Relaxed structures: Pm-3m TlCl(100) on Pm-3m CsCl(110)

10 cells of TlCl(100) on 6 of CsCl(110), with [031] along [1-10]; the film is strained by +2.3% and −3.6% in the plane and +0.7% along its normal. The learned potential PET-MAD placed the film on the substrate, for up to three pairs of terminations. DFT then relaxed up to 6 Å on each side of the interface, with the rest of the substrate held and the rest of the film rigid, and the same atoms of each slab alone.

The interface (92 Cl, 42 Cs and 50 Tl atoms), relaxed in r2SCAN+rVV10:
184
Lattice="0 11.5753 0 -12.2774 0 0 0 0 51.84" pbc="T T F"
Cs -12.274 0 6.574
Cs -8.181 0 6.574
Cs -4.089 0 6.574
Cl -10.231 2.89 6.594
Cl -6.138 2.89 6.594
Cl -2.046 2.89 6.594
Cs -12.274 5.787 6.574
Cs -8.181 5.787 6.574
Cs -4.089 5.787 6.574
Cl -10.231 8.677 6.594
Cl -6.138 8.677 6.594
Cl -2.046 8.677 6.594
Cl -10.234 0.001 9.44
Cl -6.141 0.001 9.44
Cl -2.049 0.001 9.44
Cl -10.234 5.788 9.44
Cl -6.141 5.788 9.44
Cl -2.049 5.788 9.44
Cs -12.27 2.9 9.462
Cs -8.177 2.9 9.462
Cs -4.085 2.9 9.462
Cs -12.27 8.688 9.462
Cs -8.177 8.688 9.462
Cs -4.085 8.688 9.462
Cs -8.185 0 12.373
Cs -4.093 0 12.373
Cs 0 0 12.373
Cl -10.231 2.894 12.373
Cl -6.139 2.894 12.373
Cl -2.046 2.894 12.373
Cs -8.185 5.788 12.373
Cs -4.093 5.788 12.373
Cs 0 5.788 12.373
Cl -10.231 8.681 12.373
Cl -6.139 8.681 12.373
Cl -2.046 8.681 12.373
Cl -10.231 0 15.267
Cl -6.139 0 15.267
Cl -2.046 0 15.267
Cs -8.185 2.894 15.267
Cs -4.093 2.894 15.267
Cs 0 2.894 15.267
Cl -10.231 5.788 15.267
Cl -6.139 5.788 15.267
Cl -2.046 5.788 15.267
Cs -8.185 8.681 15.267
Cs -4.093 8.681 15.267
Cs 0 8.681 15.267
Cs -8.185 0 18.16
Cs -4.093 0 18.16
Cs 0 0 18.16
Cl -10.231 2.894 18.16
Cl -6.139 2.894 18.16
Cl -2.046 2.894 18.16
Cs -8.185 5.788 18.16
Cs -4.093 5.788 18.16
Cs 0 5.788 18.16
Cl -10.231 8.681 18.16
Cl -6.139 8.681 18.16
Cl -2.046 8.681 18.16
Cs -8.226 2.895 20.989
Cs -4.129 8.588 21.046
Cs -12.254 8.716 20.994
Cl -6.139 11.565 21.026
Cl -10.243 0.007 21.089
Cl -2.051 0.023 21.057
Cs -4.071 3.005 21.055
Cl -6.182 5.77 21.147
Cl -2.014 5.814 21.136
Cs -8.164 8.62 21.139
Cs -0.032 2.934 21.178
Cl -10.237 5.785 21.153
Cs -8.118 0.034 23.834
Cs -4.11 0.032 23.773
Cl -6.159 2.845 23.767
Cl -2.089 8.732 23.77
Cs -0.111 11.492 23.975
Cl -10.4 2.744 24.125
Cl -2.169 2.888 24.093
Cs -8.302 5.386 24.145
Cs -12.194 6.203 24.053
Cl -6.047 8.741 24.058
Cl -10.084 8.816 24.057
Cs -4.105 5.836 24.555
Tl -0.479 3.856 26.63
Tl -7.796 7.915 26.597
Tl -5.092 2.456 26.662
Tl -3.106 9.315 26.657
Tl -10.163 0.318 26.893
Cl -6.355 5.032 27.367
Cl -10.256 5.91 27.353
Cl -1.868 6.763 27.376
Cl -0.527 10.599 27.758
Cl -7.636 1.406 28.039
Cl -2.788 3.49 28.446
Cl -5.435 8.329 28.429
Cl -4.102 0.121 28.495
Cl -11.211 2.377 28.64
Cl -9.213 9.585 28.551
Tl -11.803 8.004 29.125
Tl -8.665 3.996 29.241
Tl -4.111 5.921 29.813
Tl -1.599 1.128 30.021
Tl -6.576 10.698 30.047
Tl -5.247 2.477 30.383
Tl -0.362 4.728 30.421
Tl -7.85 7.179 30.402
Tl -2.966 9.368 30.379
Tl -10.213 0.153 30.618
Cl -6.479 4.857 32.023
Cl -10.236 5.943 31.995
Cl -1.72 7.026 32.039
Cl -4.082 0.138 32.124
Cl -7.765 1.397 32.128
Cl -2.849 3.584 32.098
Cl -5.323 8.278 32.089
Cl -0.412 10.463 32.103
Cl -11.53 2.499 32.239
Cl -8.931 9.375 32.232
Tl -10.229 0.147 34.02
Tl -1.634 1.305 34.02
Tl -5.318 2.462 34.02
Tl -9.001 3.62 34.02
Tl -0.407 4.777 34.02
Tl -4.09 5.935 34.02
Tl -7.773 7.092 34.02
Tl -11.456 8.25 34.02
Tl -2.862 9.407 34.02
Tl -6.545 10.565 34.02
Cl -4.09 0.147 35.931
Cl -7.773 1.305 35.931
Cl -11.456 2.462 35.931
Cl -2.862 3.62 35.931
Cl -6.545 4.777 35.931
Cl -10.229 5.935 35.931
Cl -1.634 7.092 35.931
Cl -5.318 8.25 35.931
Cl -9.001 9.407 35.931
Cl -0.407 10.565 35.931
Tl -10.229 0.147 37.843
Tl -1.634 1.305 37.843
Tl -5.318 2.462 37.843
Tl -9.001 3.62 37.843
Tl -0.407 4.777 37.843
Tl -4.09 5.935 37.843
Tl -7.773 7.092 37.843
Tl -11.456 8.25 37.843
Tl -2.862 9.407 37.843
Tl -6.545 10.565 37.843
Cl -4.09 0.147 39.754
Cl -7.773 1.305 39.754
Cl -11.456 2.462 39.754
Cl -2.862 3.62 39.754
Cl -6.545 4.777 39.754
Cl -10.229 5.935 39.754
Cl -1.634 7.092 39.754
Cl -5.318 8.25 39.754
Cl -9.001 9.407 39.754
Cl -0.407 10.565 39.754
Tl -1.642 1.304 41.442
Tl -9.008 3.619 41.442
Tl -4.097 5.934 41.442
Tl -11.463 8.249 41.442
Tl -6.553 10.564 41.442
Tl -10.234 0.147 41.978
Tl -5.323 2.462 41.978
Tl -0.412 4.777 41.978
Tl -7.778 7.092 41.978
Tl -2.867 9.407 41.978
Cl -7.775 1.311 43.634
Cl -2.864 3.626 43.634
Cl -10.23 5.941 43.634
Cl -5.319 8.257 43.634
Cl -0.408 10.572 43.634
Cl -4.099 0.141 43.719
Cl -11.466 2.457 43.719
Cl -6.555 4.772 43.719
Cl -1.644 7.087 43.719
Cl -9.01 9.402 43.719
Tl -1.637 1.304 45.177
Tl -9.003 3.619 45.177
Tl -4.092 5.934 45.177
Tl -11.459 8.249 45.177
Tl -6.548 10.564 45.177

The strained slab of Pm-3m TlCl(100) alone (50 Cl and 50 Tl atoms), relaxed in r2SCAN+rVV10:
100
Lattice="0 11.5753 0 -12.2774 0 0 0 0 32" pbc="T T F"
Tl -10.233 0.151 6.795
Tl -5.322 2.465 6.795
Tl -0.411 4.78 6.796
Tl -7.777 7.095 6.796
Tl -2.866 9.411 6.796
Cl -7.78 1.309 8.215
Cl -2.869 3.624 8.214
Cl -10.235 5.939 8.215
Cl -5.324 8.255 8.214
Cl -0.413 10.569 8.215
Cl -4.095 0.151 8.311
Cl -11.461 2.467 8.31
Cl -6.551 4.781 8.31
Cl -1.64 7.097 8.309
Cl -9.006 9.412 8.31
Tl -1.639 1.31 9.943
Tl -9.005 3.624 9.943
Tl -4.095 5.94 9.943
Tl -11.461 8.255 9.942
Tl -6.55 10.57 9.943
Tl -10.232 0.151 10.488
Tl -5.321 2.467 10.488
Tl -0.41 4.782 10.488
Tl -7.776 7.097 10.488
Tl -2.865 9.412 10.488
Cl -4.091 0.151 12.196
Cl -7.775 1.309 12.161
Cl -11.458 2.466 12.197
Cl -2.864 3.624 12.161
Cl -6.546 4.781 12.197
Cl -10.23 5.939 12.161
Cl -1.636 7.096 12.197
Cl -5.319 8.254 12.161
Cl -9.002 9.411 12.196
Cl -0.408 10.569 12.161
Tl -10.227 0.149 14.103
Tl -1.633 1.307 14.103
Tl -5.317 2.464 14.103
Tl -9 3.622 14.103
Tl -0.406 4.779 14.103
Tl -4.089 5.937 14.103
Tl -7.772 7.094 14.103
Tl -11.455 8.252 14.103
Tl -2.861 9.409 14.103
Tl -6.544 10.567 14.103
Cl -4.089 0.149 16.015
Cl -7.772 1.307 16.015
Cl -11.455 2.464 16.015
Cl -2.861 3.622 16.015
Cl -6.544 4.779 16.015
Cl -10.227 5.937 16.015
Cl -1.633 7.094 16.015
Cl -5.317 8.252 16.015
Cl -9 9.409 16.015
Cl -0.406 10.567 16.015
Tl -10.227 0.149 17.926
Tl -1.633 1.307 17.926
Tl -5.317 2.464 17.926
Tl -9 3.622 17.926
Tl -0.406 4.779 17.926
Tl -4.089 5.937 17.926
Tl -7.772 7.094 17.926
Tl -11.455 8.252 17.926
Tl -2.861 9.409 17.926
Tl -6.544 10.567 17.926
Cl -4.089 0.149 19.838
Cl -7.772 1.307 19.838
Cl -11.455 2.464 19.838
Cl -2.861 3.622 19.838
Cl -6.544 4.779 19.838
Cl -10.227 5.937 19.838
Cl -1.633 7.094 19.838
Cl -5.317 8.252 19.838
Cl -9 9.409 19.838
Cl -0.406 10.567 19.838
Tl -1.641 1.306 21.525
Tl -9.007 3.621 21.525
Tl -4.096 5.936 21.525
Tl -11.462 8.251 21.525
Tl -6.551 10.566 21.525
Tl -10.233 0.149 22.062
Tl -5.322 2.464 22.062
Tl -0.411 4.779 22.062
Tl -7.777 7.094 22.062
Tl -2.866 9.409 22.062
Cl -7.774 1.313 23.718
Cl -2.863 3.628 23.718
Cl -10.229 5.944 23.718
Cl -5.318 8.259 23.718
Cl -0.407 10.574 23.718
Cl -4.098 0.144 23.803
Cl -11.465 2.459 23.803
Cl -6.554 4.774 23.803
Cl -1.643 7.089 23.803
Cl -9.009 9.404 23.803
Tl -1.636 1.306 25.26
Tl -9.002 3.621 25.26
Tl -4.091 5.936 25.26
Tl -11.458 8.251 25.26
Tl -6.547 10.566 25.26
